Relaxed structures: Pnma Ca2Ge(001) on R-3m KPrO2(10-14)

3 cells of Ca2Ge(001) on 4 of KPrO2(10-14), with [100] along [20-2-1]; the film is strained by +0.8% and −1.5% in the plane and +0.2% along its normal. The learned potential PET-MAD placed the film on the substrate, for up to three pairs of terminations. DFT then relaxed up to 6 Å on each side of the interface, with the rest of the substrate held and the rest of the film rigid, and the same atoms of each slab alone.

The interface (60 Ca, 30 Ge, 28 K, 56 O and 28 Pr atoms), relaxed in r2SCAN+rVV10:
202
Lattice="0 7.5 0 -14.5882 0 0 0 0 53.76" pbc="T T F"
K -14.583 4.317 7.332
K -10.936 4.317 7.332
K -7.289 4.317 7.332
K -3.642 4.317 7.332
O -12.767 6.493 7.443
O -9.12 6.493 7.443
O -5.473 6.493 7.443
O -1.826 6.493 7.443
Pr -10.944 0.465 7.51
Pr -7.297 0.465 7.51
Pr -3.65 0.465 7.51
Pr -0.003 0.465 7.51
O -12.766 2.133 7.698
O -9.119 2.133 7.698
O -5.472 2.133 7.698
O -1.825 2.133 7.698
O -10.94 0.746 9.86
O -7.293 0.746 9.86
O -3.646 0.746 9.86
O 0.001 0.746 9.86
Pr -12.768 2.377 10.067
Pr -9.121 2.377 10.067
Pr -5.474 2.377 10.067
Pr -1.827 2.377 10.067
K -12.762 6.088 10.123
K -9.115 6.088 10.123
K -5.468 6.088 10.123
K -1.821 6.088 10.123
O -10.941 3.954 10.309
O -7.295 3.954 10.309
O -3.647 3.954 10.309
O 0 3.954 10.309
O -12.765 2.56 12.562
O -9.118 2.56 12.562
O -5.471 2.56 12.562
O -1.823 2.56 12.562
K -10.941 0.406 12.751
K -7.294 0.406 12.751
K -3.647 0.406 12.751
K 0 0.406 12.751
Pr -10.941 4.156 12.751
Pr -7.294 4.156 12.751
Pr -3.647 4.156 12.751
Pr 0 4.156 12.751
O -12.765 5.753 12.94
O -9.118 5.753 12.94
O -5.471 5.753 12.94
O -1.823 5.753 12.94
O -10.941 4.333 15.176
O -7.294 4.333 15.176
O -3.647 4.333 15.176
O 0 4.333 15.176
K -12.765 2.18 15.365
K -9.118 2.18 15.365
K -5.471 2.18 15.365
K -1.823 2.18 15.365
Pr -12.765 5.93 15.365
Pr -9.118 5.93 15.365
Pr -5.471 5.93 15.365
Pr -1.823 5.93 15.365
O -10.941 0.026 15.554
O -7.294 0.026 15.554
O -3.647 0.026 15.554
O 0 0.026 15.554
O -12.765 6.107 17.789
O -9.118 6.107 17.789
O -5.471 6.107 17.789
O -1.823 6.107 17.789
Pr -10.941 0.203 17.978
Pr -7.294 0.203 17.978
Pr -3.647 0.203 17.978
Pr 0 0.203 17.978
K -10.941 3.953 17.978
K -7.294 3.953 17.978
K -3.647 3.953 17.978
K 0 3.953 17.978
O -12.765 1.8 18.167
O -9.118 1.8 18.167
O -5.471 1.8 18.167
O -1.823 1.8 18.167
O -10.951 0.361 20.415
O -7.282 0.361 20.415
O -3.606 0.401 20.387
O -0.04 0.401 20.387
Pr -1.823 2.115 20.543
K -1.822 5.756 20.526
Pr -9.117 1.94 20.629
Pr -12.797 1.97 20.644
Pr -5.436 1.97 20.644
K -9.117 5.618 20.567
K -12.719 5.699 20.61
K -5.514 5.699 20.609
O -14.534 3.676 20.84
O -3.699 3.677 20.84
O -10.961 3.488 20.873
O -7.272 3.489 20.873
O -1.822 2.292 22.799
K -3.472 7.464 22.948
K -10.913 7.349 23.036
K -7.319 7.35 23.037
K -0.174 7.467 22.95
O -13.016 1.995 23.096
O -5.215 1.994 23.095
O -9.116 5.129 23.149
O -9.115 1.935 23.166
Pr -10.937 3.684 23.313
Pr -7.295 3.685 23.313
Pr -3.61 3.851 23.291
Pr -0.034 3.851 23.291
O -1.821 5.471 23.499
O -12.631 5.372 23.573
O -5.6 5.373 23.572
Ca -13.624 1.355 25.396
Ca -4.601 1.354 25.396
Ca -9.113 1.364 25.523
Ca -11.896 5.776 25.877
Ca -6.331 5.776 25.877
Ca -1.819 5.872 25.877
Ge -1.818 2.804 25.968
Ge -11.495 2.964 26.294
Ge -6.73 2.964 26.293
Ca -14.076 3.697 27.647
Ca -4.149 3.696 27.646
Ca -9.112 3.912 27.642
Ge -14.016 6.719 27.7
Ge -4.209 6.719 27.7
Ge -9.113 6.801 27.672
Ca -1.818 1.088 28.412
Ca -11.486 1.108 28.522
Ca -6.739 1.108 28.521
Ca -11.573 4.908 29.724
Ca -6.651 4.908 29.724
Ca -1.818 4.955 29.779
Ge -13.975 2.934 30.454
Ge -9.112 2.934 30.454
Ge -4.249 2.934 30.454
Ca -13.975 7.404 30.677
Ca -9.112 7.404 30.677
Ca -4.249 7.404 30.677
Ca -11.543 2.242 32.064
Ca -6.681 2.242 32.064
Ca -1.818 2.242 32.064
Ge -11.543 6.713 32.288
Ge -6.68 6.713 32.288
Ge -1.818 6.713 32.288
Ca -13.975 4.692 32.989
Ca -9.112 4.692 32.989
Ca -4.249 4.692 32.989
Ca -13.975 0.942 34.261
Ca -9.112 0.942 34.261
Ca -4.249 0.942 34.261
Ge -11.543 2.963 34.962
Ge -6.681 2.963 34.962
Ge -1.818 2.963 34.962
Ca -11.543 5.992 35.186
Ca -6.681 5.992 35.186
Ca -1.818 5.992 35.186
Ca -13.975 3.655 36.573
Ca -9.112 3.655 36.573
Ca -4.249 3.655 36.573
Ge -13.975 6.685 36.796
Ge -9.112 6.685 36.796
Ge -4.249 6.685 36.796
Ca -11.543 1.206 37.497
Ca -6.681 1.206 37.497
Ca -1.818 1.206 37.497
Ca -11.543 4.955 38.769
Ca -6.681 4.955 38.769
Ca -1.818 4.955 38.769
Ge -13.975 2.934 39.47
Ge -9.112 2.934 39.47
Ge -4.249 2.934 39.47
Ca -13.975 7.404 39.693
Ca -9.112 7.404 39.693
Ca -4.249 7.404 39.693
Ca -11.543 2.242 41.08
Ca -6.681 2.242 41.08
Ca -1.818 2.242 41.08
Ge -11.543 6.713 41.304
Ge -6.68 6.713 41.304
Ge -1.818 6.713 41.304
Ca -13.972 4.734 42.007
Ca -9.109 4.734 42.007
Ca -4.247 4.734 42.007
Ca -13.977 0.986 43.269
Ca -9.114 0.986 43.269
Ca -4.251 0.986 43.269
Ge -11.552 2.918 44.052
Ge -6.689 2.918 44.052
Ge -1.827 2.918 44.052
Ca -11.546 5.912 44.166
Ca -6.683 5.912 44.166
Ca -1.82 5.912 44.166
Ca -13.984 3.83 45.67
Ca -9.121 3.83 45.67
Ca -4.258 3.83 45.67
Ge -13.978 6.773 45.676
Ge -9.115 6.773 45.676
Ge -4.252 6.773 45.676
Ca -11.543 0.811 46.36
Ca -6.681 0.811 46.36
Ca -1.818 0.811 46.36

The strained slab of Pnma Ca2Ge(001) alone (60 Ca and 30 Ge atoms), relaxed in r2SCAN+rVV10:
90
Lattice="0 7.5 0 -14.5882 0 0 0 0 34.56" pbc="T T F"
Ca -13.971 1.411 6.807
Ca -9.109 1.411 6.806
Ca -4.245 1.412 6.806
Ge -11.54 2.944 7.481
Ge -6.677 2.943 7.48
Ge -1.814 2.943 7.481
Ca -11.54 5.909 7.48
Ca -6.677 5.909 7.48
Ca -1.814 5.909 7.48
Ca -13.971 3.803 8.999
Ca -9.108 3.803 8.999
Ca -4.245 3.803 8.998
Ge -13.971 6.8 9.102
Ge -9.109 6.8 9.102
Ge -4.246 6.801 9.102
Ca -11.539 1.223 9.88
Ca -6.676 1.223 9.879
Ca -1.813 1.223 9.879
Ca -11.539 4.984 11.171
Ca -6.676 4.983 11.172
Ca -1.814 4.984 11.171
Ge -13.971 2.997 11.856
Ge -9.108 2.997 11.856
Ge -4.246 2.997 11.856
Ca -13.971 7.468 12.079
Ca -9.108 7.468 12.079
Ca -4.246 7.468 12.079
Ca -11.54 2.305 13.466
Ca -6.677 2.305 13.466
Ca -1.814 2.305 13.466
Ge -11.54 6.776 13.69
Ge -6.677 6.776 13.69
Ge -1.814 6.776 13.69
Ca -13.971 4.755 14.391
Ca -9.108 4.755 14.391
Ca -4.245 4.755 14.391
Ca -13.971 1.006 15.663
Ca -9.108 1.006 15.663
Ca -4.246 1.006 15.663
Ge -11.54 3.027 16.364
Ge -6.677 3.027 16.364
Ge -1.814 3.027 16.364
Ca -11.54 6.056 16.588
Ca -6.677 6.056 16.588
Ca -1.814 6.056 16.588
Ca -13.971 3.718 17.975
Ca -9.108 3.718 17.975
Ca -4.246 3.718 17.975
Ge -13.971 6.748 18.198
Ge -9.108 6.748 18.198
Ge -4.245 6.748 18.198
Ca -11.54 1.269 18.899
Ca -6.677 1.269 18.899
Ca -1.814 1.269 18.899
Ca -11.54 5.019 20.171
Ca -6.677 5.019 20.171
Ca -1.814 5.019 20.171
Ge -13.971 2.997 20.872
Ge -9.108 2.997 20.872
Ge -4.246 2.997 20.872
Ca -13.971 7.468 21.095
Ca -9.108 7.468 21.095
Ca -4.246 7.468 21.095
Ca -11.54 2.305 22.482
Ca -6.677 2.305 22.482
Ca -1.814 2.305 22.482
Ge -11.54 6.776 22.706
Ge -6.677 6.776 22.706
Ge -1.814 6.776 22.706
Ca -13.968 4.798 23.409
Ca -9.106 4.798 23.409
Ca -4.243 4.798 23.409
Ca -13.973 1.049 24.671
Ca -9.11 1.049 24.671
Ca -4.248 1.049 24.671
Ge -11.548 2.981 25.454
Ge -6.686 2.981 25.454
Ge -1.823 2.981 25.454
Ca -11.542 5.976 25.568
Ca -6.679 5.976 25.568
Ca -1.817 5.976 25.568
Ca -13.98 3.893 27.072
Ca -9.117 3.893 27.072
Ca -4.255 3.893 27.072
Ge -13.974 6.836 27.078
Ge -9.111 6.836 27.078
Ge -4.248 6.836 27.078
Ca -11.54 0.875 27.762
Ca -6.677 0.875 27.762
Ca -1.814 0.875 27.762
